Relaxed structures from a DFT study of these cases:
- RuO4 adsorbed on a full inhibitor layer of butylamine (bound by BuNH2 → C4H10N* + ½ H2; 6.1 per nm²) on bare Cu(111)
- the reaction RuO4 → RuO3* + O* at a full inhibitor layer of butylamine (bound by BuNH2 → C4H10N* + ½ H2; 6.1 per nm²) on bare Cu(111)
- the reaction RuO4 → RuO4* (between the inhibitors) at a full inhibitor layer of butylamine (bound by BuNH2 → C4H10N* + ½ H2; 6.1 per nm²) on bare Cu(111)
- the reaction [C4H9N]H* + RuO4 → [C4H9N]ORuO2(OH)* at a full inhibitor layer of butylamine (bound by BuNH2 → C4H10N* + ½ H2; 6.1 per nm²) on bare Cu(111)
- RuO4 adsorbed on a full inhibitor layer of butylamine (bound by BuNH2 → C4H10N* + ½ H2; 6.1 per nm²), less one molecule per cell, on bare Cu(111)
- the reaction RuO4 → RuO3* + O* at a full inhibitor layer of butylamine (bound by BuNH2 → C4H10N* + ½ H2; 6.1 per nm²), less one molecule per cell, on bare Cu(111)

They can include metastable forms and reference structures, such as a clean host or a free molecule. Learned potentials proposed many of the starting structures, and made any amorphous part.

A slab (C32Cu108H80N8O4Ru), relaxed in r2SCAN+rVV10 with the first 54 atoms held:
233
Lattice="13.0813 0 0 -6.5407 11.3288 0 0 0 27.5" pbc="T T F"
Cu 2.907 0 6
Cu 7.267 0 6
Cu 11.628 0 6
Cu 0.727 1.259 6
Cu 5.087 1.259 6
Cu 9.448 1.259 6
Cu -1.454 2.518 6
Cu 2.907 2.518 6
Cu 7.267 2.518 6
Cu 0.727 3.776 6
Cu 5.087 3.776 6
Cu 9.448 3.776 6
Cu -1.454 5.035 6
Cu 2.907 5.035 6
Cu 7.267 5.035 6
Cu -3.634 6.294 6
Cu 0.727 6.294 6
Cu 5.087 6.294 6
Cu -1.454 7.553 6
Cu 2.907 7.553 6
Cu 7.267 7.553 6
Cu -3.634 8.811 6
Cu 0.727 8.811 6
Cu 5.087 8.811 6
Cu -5.814 10.07 6
Cu -1.453 10.07 6
Cu 2.907 10.07 6
Cu 1.454 0 8.055
Cu 5.814 0 8.055
Cu 10.174 0 8.055
Cu -0.727 1.259 8.055
Cu 3.634 1.259 8.055
Cu 7.994 1.259 8.055
Cu 1.454 2.518 8.055
Cu 5.814 2.518 8.055
Cu 10.174 2.518 8.055
Cu -0.727 3.776 8.055
Cu 3.634 3.776 8.055
Cu 7.994 3.776 8.055
Cu -2.907 5.035 8.055
Cu 1.454 5.035 8.055
Cu 5.814 5.035 8.055
Cu -0.727 6.294 8.055
Cu 3.634 6.294 8.055
Cu 7.994 6.294 8.055
Cu -2.907 7.553 8.055
Cu 1.454 7.553 8.055
Cu 5.814 7.553 8.055
Cu -5.087 8.811 8.055
Cu -0.727 8.811 8.055
Cu 3.634 8.811 8.055
Cu -2.907 10.07 8.055
Cu 1.454 10.07 8.055
Cu 5.814 10.07 8.055
Cu 4.313 0.023 10.101
Cu 2.156 1.238 10.08
Cu 6.525 1.245 10.076
Cu 10.896 1.247 10.072
Cu 0.034 2.489 10.114
Cu 4.386 2.507 10.103
Cu 8.754 2.5 10.108
Cu 2.164 3.795 10.122
Cu 6.524 3.8 10.107
Cu 10.889 3.79 10.116
Cu 0.006 5.019 10.121
Cu 4.363 5.035 10.106
Cu 8.722 5.01 10.076
Cu -2.134 6.273 10.128
Cu 2.178 6.26 10.142
Cu -0.032 7.527 10.096
Cu 4.351 7.536 10.054
Cu 8.711 7.564 10.102
Cu -2.188 8.78 10.088
Cu 2.176 8.785 10.087
Cu 6.533 8.801 10.089
Cu 0.007 10.078 10.063
Cu 4.323 10.105 10.086
Cu 8.695 0.008 10.164
Cu 6.593 6.281 10.152
Cu -4.374 10.062 10.16
Cu 6.523 11.308 10.191
Cu -1.44 2.494 12.001
Cu 2.908 2.511 11.998
Cu 7.281 2.509 11.992
Cu -3.593 6.265 12.001
Cu 0.63 8.837 12.032
Cu 4.978 8.92 12.013
Cu -1.489 10.102 11.979
Cu 0.746 6.328 12.148
Cu 5.189 6.295 12.092
Cu 2.912 0.038 12.224
Cu 7.227 0.039 12.222
Cu 11.61 0.03 12.231
Cu 5.08 1.311 12.222
Cu 9.463 1.305 12.23
Cu 0.758 3.779 12.231
Cu 5.146 3.795 12.183
Cu 9.495 3.779 12.219
Cu -1.422 5.026 12.246
Cu 2.913 7.485 12.166
Cu -3.591 8.879 12.185
Cu 2.772 10.022 12.159
Cu 7.187 9.987 12.206
Cu 0.743 1.274 12.258
Cu 2.939 5.008 12.29
Cu 7.332 5.042 12.252
Cu 7.391 7.53 12.265
Cu -1.512 7.523 12.35
O 4.502 7.585 13.258
O 0.203 7.683 13.595
N 6.082 0.592 13.754
N 10.531 0.629 13.762
N 1.852 0.651 13.784
N -0.41 4.228 13.763
N 4.084 4.288 13.758
N 8.393 4.297 13.77
N -2.73 8.189 13.801
N 6.932 8.749 13.768
H 5.963 8.436 13.884
O 2.115 9.873 14.03
H -0.933 3.436 14.122
H 3.424 11.187 14.114
H 3.661 3.457 14.156
H 7.903 3.505 14.172
H -3.381 7.517 14.195
H -0.923 11.115 14.16
H -5.128 11.164 14.193
Ru 1.864 8.135 14.406
H 7.734 1.506 14.715
H -1.104 9.182 14.689
H 3.488 1.527 14.813
H 12.136 1.499 14.836
H 1.994 2.484 14.839
H 5.787 5.012 14.803
H 1.197 5.101 14.832
H 9.977 5.29 14.771
H 4.405 6.092 14.81
C 11.051 1.344 14.933
C 6.652 1.37 14.869
C 2.392 1.46 14.898
H 6.194 2.371 14.903
C 0.114 4.961 14.937
C 4.689 5.041 14.88
C 8.899 5.111 14.892
H 8.406 6.095 14.89
C -2.153 8.957 14.913
H 10.588 2.341 15.013
H -0.318 5.966 14.97
H -2.679 9.919 15.036
C 7.357 9.152 15.102
H -4.635 9.191 15.16
H 6.99 10.169 15.315
O 2.472 7.155 15.619
H -1.665 7.241 16.092
H 7.155 7.253 16.127
H 5.698 8.226 16.104
H 4.724 10.912 16.142
H 9.687 0.342 16.244
C 10.764 0.559 16.207
C 6.43 0.662 16.195
H 0.268 3.251 16.238
H 9.107 3.439 16.213
C -0.184 4.252 16.243
C 8.632 4.429 16.224
H 3.157 4.455 16.242
C 4.254 4.472 16.214
C -2.224 8.177 16.215
C 6.789 8.282 16.219
H 0.394 11.017 16.154
H 5.356 0.454 16.3
H 0.95 0.791 16.336
C 2.042 0.861 16.253
H 4.587 3.429 16.296
H -1.269 4.097 16.327
H 7.553 4.247 16.309
H -4.125 11.159 16.29
H -3.268 7.89 16.392
H 7.985 1.635 17.32
H 5.865 5.364 17.32
H 4.379 6.293 17.323
H -0.632 9.131 17.297
C 6.909 1.448 17.408
H 3.681 1.69 17.372
H 6.432 2.435 17.413
H 2.225 2.653 17.438
H 1.395 5.168 17.38
C 9.109 5.209 17.441
C 4.774 5.275 17.396
H -2.89 5.366 17.376
H -0.102 6.053 17.405
H 8.662 6.208 17.429
C -1.703 8.941 17.425
C 11.181 1.274 17.485
H -0.822 1.467 17.464
C 2.591 1.622 17.452
H 10.706 2.261 17.518
C 0.31 5.039 17.451
H -2.184 9.926 17.462
C 7.137 8.862 17.587
H 6.783 9.899 17.628
H -4.853 8.922 17.687
C 10.822 0.49 18.739
C 6.617 0.733 18.72
C 4.404 4.666 18.742
H -1.469 7.229 18.743
H 5.466 8.045 18.7
C -1.948 8.21 18.739
H 4.758 10.835 18.736
H 0.555 11.079 18.746
H 9.743 0.33 18.803
H 5.542 0.576 18.849
C 2.22 0.958 18.771
H 9.213 3.522 18.808
H 4.804 3.652 18.842
C -0.059 4.387 18.776
C 8.762 4.517 18.753
H 6.919 7.053 18.772
C 6.557 8.084 18.759
H -3.923 11.269 18.824
H 1.135 0.888 18.887
H 0.371 3.384 18.856
H -1.144 4.285 18.876
H 7.68 4.389 18.853
H 3.318 4.601 18.858
H -3.018 8.051 18.906
H 11.138 1.013 19.644
H 6.977 1.305 19.577
H 2.612 1.516 19.624
H 0.3 4.971 19.625
H 9.112 5.091 19.613
H 4.792 5.261 19.572
H -1.558 8.775 19.588
H 6.826 8.545 19.712

A slab (C32Cu108H80N8O4Ru, net moment 1.8 μB), relaxed in r2SCAN+rVV10 with the first 54 atoms held:
233
Lattice="13.0813 0 0 -6.5407 11.3288 0 0 0 27.5" pbc="T T F"
Cu 2.907 0 6
Cu 7.267 0 6
Cu 11.628 0 6
Cu 0.727 1.259 6
Cu 5.087 1.259 6
Cu 9.448 1.259 6
Cu -1.454 2.518 6
Cu 2.907 2.518 6
Cu 7.267 2.518 6
Cu 0.727 3.776 6
Cu 5.087 3.776 6
Cu 9.448 3.776 6
Cu -1.454 5.035 6
Cu 2.907 5.035 6
Cu 7.267 5.035 6
Cu -3.634 6.294 6
Cu 0.727 6.294 6
Cu 5.087 6.294 6
Cu -1.454 7.553 6
Cu 2.907 7.553 6
Cu 7.267 7.553 6
Cu -3.634 8.811 6
Cu 0.727 8.811 6
Cu 5.087 8.811 6
Cu -5.814 10.07 6
Cu -1.453 10.07 6
Cu 2.907 10.07 6
Cu 1.454 0 8.055
Cu 5.814 0 8.055
Cu 10.174 0 8.055
Cu -0.727 1.259 8.055
Cu 3.634 1.259 8.055
Cu 7.994 1.259 8.055
Cu 1.454 2.518 8.055
Cu 5.814 2.518 8.055
Cu 10.174 2.518 8.055
Cu -0.727 3.776 8.055
Cu 3.634 3.776 8.055
Cu 7.994 3.776 8.055
Cu -2.907 5.035 8.055
Cu 1.454 5.035 8.055
Cu 5.814 5.035 8.055
Cu -0.727 6.294 8.055
Cu 3.634 6.294 8.055
Cu 7.994 6.294 8.055
Cu -2.907 7.553 8.055
Cu 1.454 7.553 8.055
Cu 5.814 7.553 8.055
Cu -5.087 8.811 8.055
Cu -0.727 8.811 8.055
Cu 3.634 8.811 8.055
Cu -2.907 10.07 8.055
Cu 1.454 10.07 8.055
Cu 5.814 10.07 8.055
Cu 4.313 0.025 10.101
Cu 2.158 1.238 10.08
Cu 6.527 1.246 10.075
Cu 10.896 1.246 10.071
Cu 0.034 2.489 10.115
Cu 4.387 2.508 10.103
Cu 8.754 2.498 10.108
Cu 2.164 3.794 10.123
Cu 6.525 3.799 10.107
Cu 10.888 3.789 10.116
Cu 0.004 5.017 10.121
Cu 4.362 5.037 10.11
Cu 8.722 5.01 10.076
Cu -2.135 6.273 10.129
Cu 2.175 6.259 10.13
Cu -0.034 7.525 10.097
Cu 4.355 7.536 10.051
Cu 8.71 7.562 10.103
Cu -2.188 8.779 10.088
Cu 2.175 8.791 10.088
Cu 6.533 8.8 10.09
Cu 0.005 10.079 10.061
Cu 4.324 10.105 10.087
Cu 8.697 0.004 10.171
Cu 6.59 6.28 10.157
Cu -4.373 10.061 10.16
Cu 6.526 11.306 10.186
Cu -1.441 2.495 12.004
Cu 2.911 2.511 11.998
Cu 7.283 2.509 11.992
Cu -3.593 6.263 12.002
Cu 0.624 8.842 12.026
Cu 4.979 8.92 12.017
Cu -1.491 10.101 11.979
Cu 0.751 6.319 12.14
Cu 5.185 6.302 12.104
Cu 2.914 7.477 12.125
Cu 2.914 0.037 12.226
Cu 7.227 0.035 12.218
Cu 11.625 0.036 12.221
Cu 5.083 1.311 12.223
Cu 9.462 1.3 12.236
Cu 0.758 3.777 12.236
Cu 5.149 3.796 12.182
Cu 9.494 3.779 12.218
Cu -1.421 5.028 12.246
Cu -3.592 8.875 12.186
Cu 2.773 10.022 12.178
Cu 7.188 9.983 12.205
Cu 0.749 1.274 12.254
Cu 2.94 5.005 12.295
Cu 7.329 5.043 12.254
Cu -1.507 7.526 12.347
Cu 7.39 7.528 12.267
O 4.465 7.591 13.261
O 0.212 7.685 13.638
N 1.85 0.646 13.783
N 6.091 0.58 13.752
N 10.562 0.653 13.753
N -0.411 4.23 13.765
N 4.087 4.279 13.756
N 8.389 4.292 13.769
N -2.729 8.182 13.8
N 6.915 8.742 13.765
H 5.946 8.433 13.883
H -0.938 3.439 14.122
O 2.324 9.823 14.098
H 3.496 11.178 14.102
H 3.666 3.447 14.155
H 7.901 3.498 14.169
H -3.373 7.502 14.192
H -0.935 11.115 14.158
H -5.137 11.162 14.191
Ru 1.865 8.099 14.368
H 7.742 1.49 14.716
H -1.12 9.197 14.7
H 3.484 1.52 14.817
H 12.152 1.528 14.849
H 1.992 2.479 14.839
H 5.791 5.005 14.8
H 1.187 5.119 14.837
H 9.974 5.276 14.779
H 4.4 6.082 14.814
C 6.66 1.356 14.869
C 11.066 1.369 14.931
C 2.387 1.454 14.899
H 6.203 2.358 14.904
C 0.107 4.964 14.941
C 4.692 5.033 14.879
C 8.894 5.104 14.894
H 8.407 6.09 14.888
C -2.168 8.957 14.916
H 10.597 2.364 15.006
H -0.34 5.961 14.981
H -2.704 9.914 15.035
C 7.341 9.146 15.099
H -4.65 9.183 15.155
H 6.976 10.164 15.31
O 2.491 7.155 15.647
H -1.679 7.242 16.095
H 7.141 7.249 16.126
H 5.682 8.218 16.098
H 4.726 10.933 16.136
H 9.69 0.36 16.225
C 6.434 0.648 16.194
C 10.766 0.58 16.2
H 0.275 3.251 16.238
H 9.084 3.43 16.216
C -0.182 4.249 16.246
H 3.161 4.435 16.234
C 8.616 4.423 16.224
C 4.258 4.461 16.212
C -2.239 8.176 16.217
C 6.772 8.277 16.216
H 0.397 11.002 16.154
H 5.36 0.442 16.297
H 0.941 0.788 16.334
C 2.034 0.856 16.253
H 4.601 3.421 16.298
H -1.266 4.088 16.335
H 7.535 4.251 16.305
H -4.136 11.153 16.291
H -3.284 7.887 16.391
H 7.99 1.612 17.324
H 5.852 5.383 17.32
H 4.347 6.283 17.318
H -0.651 9.132 17.304
C 6.913 1.432 17.408
H 3.672 1.684 17.374
H 6.441 2.422 17.41
H 2.216 2.648 17.437
H 1.398 5.17 17.379
C 9.095 5.201 17.443
C 4.763 5.274 17.394
H -2.903 5.352 17.381
H -0.098 6.052 17.406
H 8.653 6.203 17.43
C -1.722 8.94 17.429
C 11.172 1.291 17.484
H -0.833 1.489 17.471
C 2.581 1.616 17.452
H 10.692 2.276 17.521
C 0.314 5.038 17.452
H -2.206 9.924 17.468
C 7.116 8.86 17.583
H 6.76 9.897 17.62
H -4.875 8.921 17.687
C 10.809 0.497 18.731
C 6.611 0.72 18.72
C 4.402 4.657 18.739
H -1.484 7.225 18.742
H 5.441 8.04 18.687
C -1.967 8.205 18.74
H 4.752 10.846 18.727
H 0.543 11.064 18.749
H 9.73 0.329 18.787
H 5.535 0.571 18.845
C 2.207 0.953 18.771
H 9.185 3.513 18.81
H 4.822 3.651 18.84
C -0.054 4.387 18.778
C 8.739 4.51 18.753
H 6.898 7.055 18.775
C 6.53 8.085 18.754
H -3.934 11.265 18.826
H 1.122 0.882 18.884
H 0.373 3.383 18.859
H -1.139 4.287 18.881
H 7.657 4.389 18.85
H 3.318 4.572 18.853
H -3.036 8.041 18.905
H 11.114 1.018 19.641
H 6.972 1.292 19.577
H 2.596 1.514 19.624
H 0.309 4.971 19.626
H 9.091 5.083 19.614
H 4.777 5.26 19.569
H -1.58 8.768 19.592
H 6.79 8.55 19.707
